Relaxed surfaces of HfCTi2N2 (P3m1)

Miller indices refer to the conventional cell with roughly a = 3.1 Å, c = 7.5 Å. A slab's termination, or an adsorbate's site, needn't be the most stable one. Unless it was free, the lattice is the bulk crystal's, which may come from another functional.

A (01-12) slab (4 C, 4 Hf, 8 N and 8 Ti atoms), relaxed in RPBE with the first 12 atoms held:
24
Lattice="3.1329 0 0 0 9.3454 0 0 0 21.7359" pbc="T T F"
C 1.566 1.605 6.204
N 1.566 4.736 6.302
N 1.566 7.695 6.322
Ti 0 3.173 6.4
Hf 0 9.325 6.366
Ti 0 6.178 6.509
Hf 1.566 1.585 8.498
C 0 3.198 8.459
Ti 1.566 4.72 8.484
N 0 6.27 8.49
Ti 1.566 7.736 8.555
N 0 9.275 8.568
Ti 0 6.278 10.64
Hf 0 3.187 10.689
C 1.566 4.78 10.737
N 1.566 7.821 10.717
Ti 0 9.306 10.68
N 1.566 1.514 10.774
Ti 1.566 1.493 12.75
Ti 1.566 7.85 12.709
N 0 0.056 12.869
Hf 1.566 4.757 12.917
N 0 3.046 12.975
C 0 6.37 12.963

A (01-12) slab (4 C, 4 Hf, 8 N and 8 Ti atoms), relaxed in RPBE with the first 12 atoms held:
24
Lattice="3.1329 0 0 0 9.3454 0 0 0 21.7359" pbc="T T F"
N 0 0.06 6.329
N 0 3.055 6.253
Hf 1.566 4.754 6.35
C 0 6.366 6.284
Ti 1.566 1.5 6.461
Ti 1.566 7.855 6.514
N 1.566 1.505 8.459
Hf 0 3.161 8.529
Ti 0 6.295 8.543
N 1.566 7.845 8.537
Ti 0 9.311 8.472
C 1.566 4.773 8.568
Ti 1.566 7.771 10.626
Hf 1.566 1.568 10.708
Ti 1.566 4.705 10.699
N 0 6.267 10.739
C 0 3.19 10.793
N 0 9.272 10.78
Ti 0 6.183 12.704
Ti 0 3.179 12.83
N 1.566 4.742 12.908
N 1.566 7.693 12.923
Hf 0 9.325 12.917
C 1.566 1.612 13.034

A (01-12) slab with H added as an adsorbate (8 C, 1 H, 8 Hf, 16 N and 16 Ti atoms), relaxed in RPBE with the first 24 atoms held:
49
Lattice="6.2659 0 0 0 9.3454 0 0 0 21.7359" pbc="T T F"
N 0 0.06 6.329
N 3.133 0.06 6.329
N 0 3.055 6.253
N 3.133 3.055 6.253
Hf 1.566 4.754 6.35
Hf 4.699 4.754 6.35
C 0 6.366 6.284
C 3.133 6.366 6.284
Ti 1.566 1.5 6.461
Ti 4.699 1.5 6.461
Ti 1.566 7.855 6.514
Ti 4.699 7.855 6.514
N 1.566 1.505 8.459
N 4.699 1.505 8.459
Hf 0 3.161 8.529
Hf 3.133 3.161 8.529
Ti 0 6.295 8.543
Ti 3.133 6.295 8.543
N 1.566 7.845 8.537
N 4.699 7.845 8.537
Ti 0 9.311 8.472
Ti 3.133 9.311 8.472
C 1.566 4.773 8.568
C 4.699 4.773 8.568
Ti 4.736 7.813 10.65
Hf 1.546 1.549 10.731
Hf 4.72 1.549 10.731
Ti 1.561 4.709 10.697
Ti 4.704 4.709 10.696
N 0 6.278 10.741
N 3.133 6.278 10.739
Ti 1.53 7.813 10.65
N 0 9.28 10.731
C 0 3.196 10.796
C 3.133 3.193 10.79
N 3.133 9.283 10.797
Ti 0 6.221 12.707
Ti 3.134 6.201 12.689
Ti 3.133 3.19 12.825
Ti 6.265 3.207 12.835
N 1.567 4.76 12.888
N 4.698 4.76 12.888
N 1.569 7.712 12.87
N 4.696 7.711 12.87
Hf 3.133 9.342 12.94
C 1.574 1.643 13.032
C 4.692 1.644 13.032
Hf 0 0.012 13.23
H 0.003 9.061 15.103

A (01-12) slab with H added as an adsorbate (8 C, 1 H, 8 Hf, 16 N and 16 Ti atoms), relaxed in RPBE with the first 24 atoms held:
49
Lattice="6.2659 0 0 0 9.3454 0 0 0 21.7359" pbc="T T F"
C 1.566 1.605 6.204
C 4.699 1.605 6.204
N 1.566 4.736 6.302
N 4.699 4.736 6.302
N 1.566 7.695 6.322
N 4.699 7.695 6.322
Ti 0 3.173 6.4
Ti 3.133 3.173 6.4
Hf 0 9.325 6.366
Hf 3.133 9.325 6.366
Ti 0 6.178 6.509
Ti 3.133 6.178 6.509
Hf 1.566 1.585 8.498
Hf 4.699 1.585 8.498
C 0 3.198 8.459
C 3.133 3.198 8.459
Ti 1.566 4.72 8.484
Ti 4.699 4.72 8.484
N 0 6.27 8.49
N 3.133 6.27 8.49
Ti 1.566 7.736 8.555
Ti 4.699 7.736 8.555
N 0 9.275 8.568
N 3.133 9.275 8.568
Ti 0 6.292 10.587
Ti 3.133 6.272 10.641
Hf 0 3.186 10.687
Hf 3.133 3.176 10.679
N 1.565 7.816 10.715
N 4.701 7.816 10.715
Ti 0 9.306 10.682
Ti 3.133 9.308 10.673
N 1.565 1.516 10.773
N 4.701 1.516 10.773
C 1.562 4.781 10.75
C 4.704 4.781 10.75
Ti 1.555 1.486 12.749
Ti 4.711 1.486 12.749
Ti 1.627 7.882 12.689
Ti 4.639 7.882 12.689
N 3.133 0.033 12.884
N 0 0.054 12.873
Hf 1.587 4.715 12.915
Hf 4.679 4.715 12.915
C 3.133 6.358 12.945
N 0 3.031 12.969
N 3.133 3.059 13
C 0 6.35 13.165
H 0 6.827 14.184

A (01-12) slab with H added as an adsorbate (8 C, 1 H, 8 Hf, 16 N and 16 Ti atoms), relaxed in RPBE with the first 24 atoms held:
49
Lattice="6.2659 0 0 0 9.3454 0 0 0 21.7359" pbc="T T F"
N 0 0.06 6.329
N 3.133 0.06 6.329
N 0 3.055 6.253
N 3.133 3.055 6.253
Hf 1.566 4.754 6.35
Hf 4.699 4.754 6.35
C 0 6.366 6.284
C 3.133 6.366 6.284
Ti 1.566 1.5 6.461
Ti 4.699 1.5 6.461
Ti 1.566 7.855 6.514
Ti 4.699 7.855 6.514
N 1.566 1.505 8.459
N 4.699 1.505 8.459
Hf 0 3.161 8.529
Hf 3.133 3.161 8.529
Ti 0 6.295 8.543
Ti 3.133 6.295 8.543
N 1.566 7.845 8.537
N 4.699 7.845 8.537
Ti 0 9.311 8.472
Ti 3.133 9.311 8.472
C 1.566 4.773 8.568
C 4.699 4.773 8.568
Ti 1.566 7.764 10.608
Ti 4.699 7.755 10.615
Hf 1.567 1.583 10.714
Hf 4.7 1.564 10.698
Ti 1.566 4.703 10.693
Ti 4.7 4.705 10.687
N 0 6.266 10.737
N 3.132 6.266 10.737
C 3.135 3.19 10.787
C 6.264 3.189 10.788
N 0.007 9.27 10.785
N 3.127 9.269 10.785
Ti 0.012 6.17 12.701
Ti 3.117 6.17 12.701
Ti 3.19 3.216 12.803
Ti 6.211 3.215 12.804
N 1.565 4.739 12.92
N 4.699 4.715 12.912
N 1.566 7.681 12.924
Hf 3.162 9.263 12.889
Hf 6.239 9.263 12.89
C 4.7 1.603 13.026
N 4.699 7.681 12.96
C 1.567 1.597 13.105
H 1.575 1.92 14.179
